Relaxed surfaces of WTe2 (Pmn21)

Miller indices refer to the conventional cell with roughly a = 3.5 Å, b = 6.3 Å, c = 15.0 Å. A slab's termination, or an adsorbate's site, needn't be the most stable one. Unless it was free, the lattice is the bulk crystal's, which may come from another functional.

A (001) slab with O added as an adsorbate (OTe16W8), relaxed in RPBE with the first 16 atoms held:
25
Lattice="-6.9995 0 0 -3.4997 -6.2783 0 0 0 26.1415" pbc="T T F"
Te -5.25 -2.069 4.874
Te -1.75 -2.069 4.874
Te -6.999 -5.163 5.492
Te -3.5 -5.163 5.492
W -6.999 -2.686 6.88
W -3.5 -2.686 6.88
W -5.25 -0.452 7.093
W -1.75 -0.452 7.093
Te -8.749 -4.254 8.481
Te -5.25 -4.254 8.481
Te -6.999 -1.07 9.1
Te -3.5 -1.07 9.1
Te -6.999 -4.21 14.542
Te -3.5 -4.21 14.542
Te -5.25 -1.116 15.161
Te -1.75 -1.116 15.161
W -8.722 -3.606 16.541
W -5.277 -3.606 16.542
W -7 -5.809 16.772
W -3.5 -5.825 16.766
Te -3.5 -2.008 17.995
Te -7 -2.026 18.165
Te -8.752 -5.187 18.78
Te -5.248 -5.188 18.78
O -3.497 -2.298 19.831

A (001) slab with O added as an adsorbate (OTe16W8), relaxed in RPBE with the first 16 atoms held:
25
Lattice="-6.9995 0 0 -3.4997 -6.2783 0 0 0 26.1415" pbc="T T F"
Te -5.25 -2.069 4.874
Te -1.75 -2.069 4.874
Te -6.999 -5.163 5.492
Te -3.5 -5.163 5.492
W -6.999 -2.686 6.88
W -3.5 -2.686 6.88
W -5.25 -0.452 7.093
W -1.75 -0.452 7.093
Te -8.749 -4.254 8.481
Te -5.25 -4.254 8.481
Te -6.999 -1.07 9.1
Te -3.5 -1.07 9.1
Te -6.999 -4.21 14.542
Te -3.5 -4.21 14.542
Te -5.25 -1.116 15.161
Te -1.75 -1.116 15.161
W -5.25 -3.835 16.53
W -8.749 -3.538 16.612
W -7.151 -5.808 16.752
W -3.348 -5.808 16.752
O -5.25 -2.844 18.204
Te -7.192 -1.834 18.367
Te -3.308 -1.834 18.367
Te -5.25 -5.592 18.791
Te -8.749 -5.114 18.86
